Relaxed structures: Fm-3m CaSe(100) on Fm-3m GeTe(100)

1 cell of CaSe(100) on 1 of GeTe(100), with [01-1] along [011]; the film is strained by +0.4% and +0.4% in the plane and +0.1% along its normal. The learned potential PET-MAD placed the film on the substrate, for up to three pairs of terminations. DFT then relaxed up to 6 Å on each side of the interface, with the rest of the substrate held and the rest of the film rigid, and the same atoms of each slab alone.

The interface (7 Ca, 8 Ge, 7 Se and 8 Te atoms), relaxed in r2SCAN+rVV10:
30
Lattice="4.2036 0 0 0 4.2036 0 0 0 56" pbc="T T F"
Te 0.001 4.084 7.168
Ge 2.103 2.269 7.339
Ge 4.2 0.091 10.002
Te 2.103 2.001 10.121
Te 0 0 13.144
Ge 2.102 2.102 13.144
Ge 0 0 16.116
Te 2.102 2.102 16.116
Te 0 0 19.089
Ge 2.102 2.102 19.089
Ge 0 0 22.061
Te 2.102 2.102 22.061
Ge 2.104 2.212 25.023
Te 4.202 4.153 25.058
Ge 0.001 0.089 28.004
Te 2.103 2.013 27.968
Se 4.202 0 31.033
Ca 2.1 2.099 31.115
Ca 4.202 0.003 34.011
Se 2.1 2.105 34.036
Se 4.202 0.002 36.972
Ca 2.1 2.104 36.972
Ca 4.202 0.002 39.935
Se 2.1 2.104 39.935
Se 4.202 0.002 42.898
Ca 2.1 2.104 42.898
Se 2.098 2.103 45.832
Ca 4.202 0.002 45.874
Ca 2.1 2.103 48.723
Se 4.202 0.001 48.834

The strained slab of Fm-3m CaSe(100) alone (7 Ca and 7 Se atoms), relaxed in r2SCAN+rVV10:
14
Lattice="4.2036 0 0 0 4.2036 0 0 0 32" pbc="T T F"
Se 4.202 4.2 7.102
Ca 2.101 2.098 7.216
Se 2.098 2.098 10.102
Ca 4.201 4.199 10.061
Ca 2.1 2.098 13.037
Se 4.202 4.2 13.037
Se 2.1 2.098 15.999
Ca 4.202 4.2 15.999
Ca 2.1 2.098 18.962
Se 4.202 4.2 18.962
Se 2.099 2.098 21.896
Ca 4.202 4.2 21.938
Ca 2.101 2.097 24.787
Se 4.202 4.199 24.898
